Relaxed structures from a DFT study of a Si dangling bond (backed by two Si and one O) near the interface of Hf0.5Zr0.5O2/SiO2 on Si(001)

They can include metastable forms and reference structures, such as a clean host or a free molecule. Learned potentials proposed many of the starting structures, and made any amorphous part.

A periodic cell (H7Hf34O260Si244Zr32, net moment 1 μB), relaxed in HSE06:
577
Lattice="10.8885 10.8885 0 -10.8885 10.8885 0 1.0861 -0.355 38.0228" pbc="T T T"
O 3.032 8.273 -0.003
O -2.561 8.109 0.221
O -8.03 13.609 0.163
O 2.855 13.616 0.161
O -2.556 18.994 0.219
Si -1.42 9.263 0.273
Si -6.854 14.733 0.297
Si 4.034 14.736 0.295
Si -1.419 20.151 0.272
Si 1.6 1.722 0.426
Si 2.015 7.053 0.387
Si -6.775 9.388 0.442
Si 1.596 12.618 0.423
Si 2.014 17.941 0.383
Si -3.677 6.967 0.508
Si 4.122 9.402 0.469
Si -3.674 17.855 0.505
Si -1.707 3.568 0.629
Si -3.379 12.681 0.587
Si 7.509 12.68 0.586
Si -1.708 14.459 0.629
Si 0.249 8.145 1.556
Si -8.055 10.94 1.634
Si 2.822 10.954 1.64
Si 0.25 19.033 1.555
Si 3.031 5.455 1.727
Si -2.403 10.9 1.724
Si 8.486 10.9 1.722
Si -5.213 13.665 1.671
Si 5.675 13.666 1.668
Si 3.03 16.346 1.726
Si -2.572 5.381 1.813
Si -5.247 8.188 1.758
Si 5.65 8.181 1.764
Si -2.573 16.27 1.815
Si 0.106 2.756 1.862
Si 0.105 13.647 1.864
Si -1.096 6.791 3.006
Si -9.356 9.531 3.008
Si 1.528 9.531 3.009
Si -6.614 12.264 2.99
Si 4.276 12.268 2.99
Si -1.095 17.68 3.005
Si 1.563 4.154 3.076
Si -6.543 6.797 3.135
Si 4.347 6.791 3.138
Si -3.85 9.567 3.057
Si 7.041 9.569 3.057
Si 1.563 15.044 3.075
Si -1.101 1.288 3.199
Si -3.962 4.105 3.167
Si -1.102 12.177 3.2
Si -3.961 14.992 3.169
Si -2.536 2.705 4.442
Si 0.218 5.486 4.448
Si -7.973 8.188 4.393
Si -2.479 8.162 4.379
Si 2.917 8.189 4.389
Si -5.255 10.912 4.393
Si 5.634 10.913 4.391
Si -7.957 13.626 4.387
Si -2.536 13.593 4.444
Si 2.931 13.627 4.386
Si 0.217 16.374 4.448
Si -2.478 19.05 4.379
Si -5.243 5.464 4.544
Si -10.629 10.833 4.503
Si 0.256 10.833 4.506
Si -5.243 16.348 4.549
Si -1.153 4.089 5.778
Si 4.253 4.076 5.814
Si -3.829 6.833 5.81
Si 1.573 6.844 5.784
Si -6.6 9.541 5.767
Si -1.152 9.494 5.805
Si 4.289 9.542 5.766
Si -3.904 12.249 5.787
Si 6.985 12.25 5.786
Si -9.281 12.257 5.794
Si 1.608 12.258 5.793
Si -1.154 14.977 5.779
Si 4.254 14.968 5.811
Si -3.828 17.721 5.81
Si 1.571 17.731 5.787
Si -1.149 20.383 5.803
Si 0.215 2.727 7.137
Si 2.912 5.471 7.142
Si -5.225 8.19 7.143
Si 5.664 8.19 7.142
Si -2.525 10.884 7.122
Si 8.366 10.884 7.119
Si -5.249 13.614 7.148
Si 0.216 13.615 7.137
Si 5.64 13.616 7.145
Si 2.912 16.36 7.142
Si -2.493 5.447 7.169
Si 0.21 8.156 7.171
Si -7.934 10.904 7.166
Si 2.955 10.905 7.165
Si -2.493 16.335 7.17
Si 0.21 19.045 7.172
Si -1.17 1.361 8.479
Si -3.887 4.081 8.502
Si 1.562 4.114 8.495
Si -6.592 6.809 8.496
Si -1.142 6.806 8.542
Si 4.297 6.809 8.495
Si -9.315 9.528 8.504
Si -3.86 9.546 8.508
Si 1.574 9.528 8.502
Si 7.029 9.546 8.506
Si -1.171 12.249 8.48
Si -6.573 12.265 8.531
Si 4.316 12.266 8.529
Si -3.887 14.969 8.503
Si 1.562 15.002 8.495
Si -1.142 17.694 8.542
Si 2.954 2.784 9.843
Si 0.171 10.868 9.832
Si 11.059 10.868 9.832
Si 2.955 13.673 9.842
Si -5.238 5.446 9.866
Si 0.212 5.441 9.891
Si 5.65 5.446 9.865
Si -7.934 8.181 9.864
Si -2.52 8.177 9.883
Si 2.955 8.181 9.863
Si 8.368 8.177 9.883
Si -5.193 10.911 9.877
Si 5.696 10.912 9.875
Si -2.538 13.595 9.86
Si 8.351 13.596 9.859
Si 0.212 16.33 9.892
Si 1.562 1.379 11.077
Si 1.563 12.267 11.077
Si -1.201 4.085 11.201
Si -3.9 6.816 11.223
Si 1.588 6.822 11.222
Si 6.989 6.816 11.223
Si -6.532 9.533 11.204
Si 4.357 9.534 11.202
Si -1.201 14.973 11.201
Si 1.587 17.71 11.222
Si 4.317 4.106 11.275
Si -1.181 9.539 11.268
Si 9.708 9.539 11.268
Si -3.86 12.247 11.292
Si 7.029 12.248 11.291
Si 4.317 14.995 11.275
Si 0.175 2.654 12.438
Si -7.92 10.974 12.406
Si 2.969 10.974 12.405
Si 0.175 13.542 12.438
Si -2.55 5.464 12.577
Si 2.967 5.519 12.611
Si -5.205 8.18 12.638
Si 0.222 8.175 12.581
Si 5.684 8.181 12.638
Si -2.55 16.352 12.577
Si 2.968 16.407 12.611
Si 0.221 19.063 12.581
Si -2.555 10.851 12.702
Si 8.333 10.851 12.702
Si -5.21 13.62 12.662
Si 5.679 13.62 12.662
Si 1.533 4.045 13.709
Si -9.22 9.606 13.748
Si 1.669 9.606 13.747
Si 1.533 14.933 13.71
Si -1.158 6.819 13.931
Si -6.609 12.205 13.93
Si -1.102 12.213 13.933
Si 4.279 12.205 13.93
Si 9.786 12.213 13.933
Si -1.158 17.707 13.931
Si -3.876 15.014 14.03
Si 7.013 15.014 14.03
Si -6.634 6.925 14.055
Si 4.254 6.925 14.055
Si -3.882 9.48 14.154
Si 7.007 9.48 14.154
Si 2.623 2.523 15.07
Si 0.045 5.182 15.066
Si 2.624 13.411 15.07
Si 0.045 16.07 15.066
Si 0.564 0.188 15.166
Si -2.164 2.971 15.193
Si -7.607 8.782 15.222
Si 3.282 8.782 15.221
Si -5.788 10.406 15.231
Si 5.101 10.406 15.231
Si 0.565 11.077 15.166
Si -2.164 13.859 15.193
Si -5.032 5.772 15.323
Si 5.856 5.772 15.322
Si -2.644 7.848 15.471
Si 8.245 7.848 15.471
O 1.564 1.4 15.601
O 1.565 12.288 15.601
O -1.048 4.087 15.666
O -1.048 14.975 15.667
O -3.822 6.768 15.772
O 7.066 6.769 15.772
H 0.83 5.807 16.152
H 0.829 16.695 16.152
O 3.047 3.33 16.414
O 3.047 14.219 16.414
O -2.717 13.097 16.527
O 8.171 13.097 16.527
O 0.327 10.259 16.569
H -5.509 10.833 16.632
H 5.38 10.834 16.631
O 0.327 21.148 16.57
O 5.126 5.411 16.733
O 2.503 8.669 16.692
O 5.127 16.299 16.733
O 2.503 19.557 16.693
O -1.972 8.107 16.956
O -1.972 18.996 16.956
Si 1.299 9.378 17.542
Si 1.299 20.266 17.542
O -4.412 14.451 17.92
O 6.476 14.45 17.921
Si 2.584 3.397 17.961
O -0.845 5.941 18.001
Si -3.025 13.626 18.024
Si 7.864 13.625 18.024
Si 2.584 14.285 17.961
O -0.845 16.829 18.001
O 1.068 4.006 18.084
Si 5.314 4.66 18.14
O 1.068 14.895 18.084
Si 5.314 15.548 18.141
Si -1.092 7.529 18.202
O 0.347 8.266 18.224
Si -1.092 18.418 18.202
O 0.346 19.154 18.225
O -1.664 3.504 18.5
O -1.664 14.393 18.5
O 3.825 4.219 18.636
Si -0.386 4.521 18.649
O -8.237 12.808 18.584
O 2.652 12.808 18.584
O 3.824 15.107 18.636
Si -0.386 15.409 18.649
O -8.911 10.277 18.703
O 1.977 10.277 18.703
O -3.417 12.418 18.996
O 7.472 12.417 18.995
O -4.957 5.584 19.318
O 5.931 5.584 19.318
Si -8.828 11.663 19.539
Si 2.061 11.663 19.539
O -1.86 7.773 19.638
O -1.86 18.661 19.638
O 0.554 1.262 19.916
O 0.554 12.15 19.916
O -4.241 10.113 20.003
O 6.647 10.113 20.003
O -0.17 4.759 20.224
O -0.17 15.647 20.223
Si -3.365 11.465 20.285
Si 7.524 11.464 20.285
O -1.775 11.158 20.482
O 9.114 11.158 20.482
Si -4.516 5.226 20.835
Si -4.516 16.114 20.835
O -7.958 11.507 20.885
O 2.93 11.507 20.885
Si -0.507 1.041 21.086
O -3.067 4.586 21.116
Si -0.507 11.929 21.086
O -3.068 15.474 21.116
Si -1.681 8.019 21.236
Si -1.681 18.907 21.236
Hf -4.891 8.829 21.331
Hf 5.997 8.829 21.331
O -4.53 6.7 21.528
O 6.359 6.699 21.528
O -5.606 15.081 21.48
O 5.283 15.081 21.48
O -0.505 8.971 21.61
O -0.505 19.86 21.61
O 3.261 5.79 21.72
O -3.823 12.13 21.673
O 7.066 12.13 21.673
O 3.261 16.679 21.72
Zr -1.165 4.493 21.841
Zr -1.165 15.381 21.841
O -0.857 2.431 21.915
O -6.736 8.266 21.939
O 4.152 8.266 21.939
O -0.857 13.319 21.915
O -3.025 8.598 22.045
O 7.863 8.598 22.045
O -1.556 6.617 22.095
O -1.556 17.505 22.095
O 2.857 3.18 22.209
Si 3.895 4.398 22.244
O 1.561 7.718 22.2
O 2.857 14.068 22.209
Si 3.894 15.286 22.244
O 1.561 18.606 22.2
O 0.141 0.302 22.377
Si 3.026 7.215 22.427
O 0.141 11.19 22.377
Si 3.026 18.104 22.427
O -5.458 10.282 22.623
O 5.43 10.282 22.622
Hf -7.752 11.961 22.798
Hf 3.136 11.96 22.797
O 0.396 4.812 23.187
Zr 0.697 9.253 23.16
O 0.396 15.701 23.187
Zr 0.697 20.141 23.16
O -8.297 9.999 23.313
O 2.591 9.999 23.312
Zr -3.301 6.663 23.366
Zr -3.302 17.551 23.366
Hf -4.305 11.77 23.569
Hf 6.583 11.77 23.568
O -6.005 12.836 23.608
O 4.884 12.836 23.608
O 1.59 1.848 23.76
O 1.59 12.736 23.759
O 3.846 4.622 23.9
O -4.419 5.045 23.873
O 3.846 15.51 23.899
O -4.42 15.934 23.873
Hf -0.451 1.576 23.982
O -2.032 4.901 23.974
Hf -0.452 12.464 23.982
O -2.478 12.895 24.04
O 8.411 12.895 24.04
O -2.032 15.79 23.974
O 3.348 7.231 24.096
O -5.007 7.635 24.101
O 5.881 7.635 24.101
O 3.348 18.12 24.096
Hf 1.848 3.854 24.223
Zr -6.446 9.226 24.174
Zr 4.443 9.226 24.173
Hf 1.848 14.742 24.222
O 0.583 7.856 24.719
O 0.583 18.744 24.719
Zr -0.46 6.049 24.782
O -2.164 7.469 24.834
O -0.256 10.664 24.795
O 10.633 10.664 24.796
Zr -0.461 16.937 24.782
O -2.164 18.357 24.833
O -4.648 10.187 24.943
O 6.241 10.188 24.942
Hf 5.041 5.95 25.043
Hf 5.041 16.838 25.043
O -7.177 11.234 25.129
O 3.711 11.234 25.128
Zr -3.379 14.533 25.073
Zr 7.509 14.533 25.073
O 0.115 3.089 25.309
O 0.115 13.978 25.308
O 1.387 5.504 25.498
O 1.387 16.392 25.498
O -4.316 12.602 25.567
O 6.573 12.602 25.566
Zr -6.351 13.106 25.77
Zr 4.537 13.106 25.769
O 2.706 3.033 25.948
O 2.706 13.921 25.947
O -5.302 14.935 25.984
O 5.586 14.935 25.983
Hf 2.151 7.34 26.069
O -7.185 8.791 26.082
O 3.703 8.791 26.082
Hf 2.151 18.228 26.069
O -4.184 6.292 26.381
O 6.705 6.291 26.38
O 3.761 6.064 26.571
O -2.261 9.772 26.586
O 8.628 9.772 26.586
O 3.761 16.952 26.57
O -1.098 6.018 26.66
O -1.098 16.906 26.659
Hf -2.582 7.598 26.842
Hf 8.307 7.598 26.841
Hf -0.351 10.462 26.842
Hf 10.538 10.462 26.843
Zr -4.056 10.656 26.814
Zr 6.833 10.656 26.813
O 1.468 0.798 26.927
O 1.272 9.141 26.936
O 1.467 11.687 26.926
O 1.273 20.029 26.936
O -2.901 3.768 26.971
Zr -7.861 10.489 26.974
Zr 3.027 10.49 26.973
O -2.901 14.656 26.972
O -0.945 1.488 27.124
O -0.945 12.376 27.123
Hf 0.931 2.736 27.213
Hf 0.931 13.625 27.213
O -6.177 11.802 27.4
O 4.711 11.802 27.399
O -4.359 8.823 27.628
O 6.529 8.822 27.627
Zr -4.388 4.943 27.951
Zr -4.388 15.831 27.952
O 1.898 6.893 28.11
O -0.924 7.934 28.106
O 1.898 17.781 28.11
O -0.924 18.822 28.106
O -3.614 12.05 28.234
O 7.275 12.05 28.233
O -0.497 3.939 28.265
O -0.497 14.828 28.265
O 2.248 3.781 28.392
O 2.248 14.669 28.391
Hf -2.011 13.414 28.459
Hf 8.877 13.414 28.459
O -5.974 14.569 28.516
O 4.914 14.57 28.516
Zr 3.356 5.49 28.562
O -2.862 6.189 28.606
Zr 3.356 16.379 28.562
O -2.862 17.078 28.605
Hf -0.929 5.881 28.821
Hf -0.929 16.769 28.821
O -5.682 6.421 28.915
O 5.207 6.42 28.915
O -0.271 10.346 28.933
O 10.618 10.346 28.933
O -8.116 9.719 28.956
O 2.772 9.719 28.955
Zr 0.822 8.53 29.055
Zr 0.822 19.418 29.055
Zr -5.281 12.792 29.266
Zr 5.608 12.792 29.265
O 0.916 1.882 29.441
O 0.915 12.77 29.44
Hf -5.108 8.348 29.463
Hf 5.781 8.348 29.462
O -3.591 14.368 29.481
O 7.298 14.368 29.481
O -5.48 10.478 29.702
O 5.408 10.478 29.7
O -7.148 12.404 29.965
O 3.741 12.405 29.963
O 0.182 6.948 30.196
O 0.182 17.836 30.195
Hf 2.359 2.974 30.282
O -1.636 12.771 30.342
O 9.253 12.771 30.342
Hf 2.358 13.862 30.281
O 2.903 5.105 30.448
O 2.902 15.994 30.447
O -3.505 8.225 30.463
O 7.383 8.225 30.461
Hf -7.272 10.375 30.593
Hf 3.617 10.376 30.591
Zr -0.003 11.388 30.659
Zr 10.886 11.388 30.659
O -1.335 4.668 30.83
O -1.336 15.557 30.828
O -6.459 8.493 30.978
O 4.43 8.493 30.976
O 0.894 9.371 30.969
O 0.895 20.259 30.969
O -5.04 13.406 31.331
O 5.849 13.406 31.33
Zr -2.966 14.148 31.487
Zr 7.922 14.149 31.487
O 1.973 0.863 31.681
O 1.064 3.698 31.735
O 1.972 11.753 31.679
O 1.062 14.586 31.733
Si -0.3 4.509 32.048
Si -3.165 8.43 32.025
Si 7.723 8.43 32.023
Si -0.301 15.399 32.046
O 3.509 3.389 32.147
O 3.509 14.277 32.145
O -3.8 4.956 32.177
Hf 0.281 7.874 32.227
O -3.8 15.844 32.178
Hf 0.281 18.763 32.227
O 2.411 7.224 32.34
O -1.705 7.872 32.282
O 2.411 18.112 32.341
O -1.705 18.761 32.28
O -3.409 9.977 32.399
O 7.48 9.977 32.396
O -1 11.02 32.374
O 9.889 11.02 32.373
Zr 2.522 5.195 32.554
Si -6.055 13.499 32.603
Si 4.834 13.499 32.602
Zr 2.521 16.083 32.553
O 0.352 5.825 32.702
O -3.072 12.616 32.72
O 7.817 12.617 32.719
O 0.351 16.714 32.7
O -7.661 9.854 32.773
O 3.226 9.854 32.771
O -4.362 7.618 32.857
O 6.526 7.619 32.855
O 4.755 5.978 33.048
Hf -6.815 7.969 33.039
Hf 4.074 7.971 33.035
Si -2.471 11.157 33.017
Si 8.417 11.157 33.016
O -6.62 12.02 32.981
O 4.268 12.019 32.979
O 4.756 16.865 33.049
Si -8.129 11.375 33.073
Si 2.759 11.376 33.072
O -1.095 3.606 33.171
Si -4.488 5.969 33.195
Si 6.4 5.97 33.194
O -1.097 14.495 33.168
O -5.457 14.213 33.941
O 5.432 14.213 33.94
O 0.308 8.721 34.021
O 0.307 19.611 34.02
O 1.937 0.791 34.393
O 1.936 11.681 34.391
O 2.455 5.247 34.508
O 2.452 16.131 34.507
O -3.68 5.859 34.606
O -2.625 10.974 34.638
O 8.262 10.973 34.636
O -3.682 16.749 34.605
Si -0.885 3.446 34.827
Si -0.886 14.336 34.825
O 3.433 7.66 34.899
O 3.431 18.541 34.901
O 0.637 2.888 35.179
O 0.636 13.779 35.176
O -1.609 7.467 35.346
O -2.076 13.403 35.347
O 8.812 13.401 35.347
O -1.611 18.357 35.345
O 3.494 2.54 35.428
O -1.242 4.914 35.388
O 3.494 13.429 35.426
O -1.243 15.804 35.385
Si 1.968 1.951 35.536
Si 2.469 6.5 35.53
Si -0.12 8.15 35.457
Si 1.968 12.841 35.533
Si -5.771 13.691 35.468
Si 5.118 13.691 35.467
Si 2.464 17.383 35.531
Si -0.122 19.04 35.456
Si -2.386 6.067 35.575
O -4.675 12.477 35.609
O 6.214 12.477 35.608
Si -2.387 16.957 35.574
Si -3.065 12.149 35.654
Si 7.823 12.147 35.654
O 0.961 7.01 35.829
O 0.957 17.897 35.825
O -0.077 9.229 36.702
O -5.448 14.69 36.718
O 5.441 14.691 36.716
O -0.076 20.118 36.701
O 1.885 1.254 36.996
O 2.905 5.935 36.989
O 1.882 12.147 36.994
O 2.891 16.811 36.991
O -3.009 6.005 37.072
O -3.009 16.892 37.071
O -2.729 11.697 37.157
O 8.16 11.695 37.156
H -0.145 3.636 37.32
H -5.042 9.607 37.255
H -0.147 14.526 37.32
O -6.775 7.905 37.991
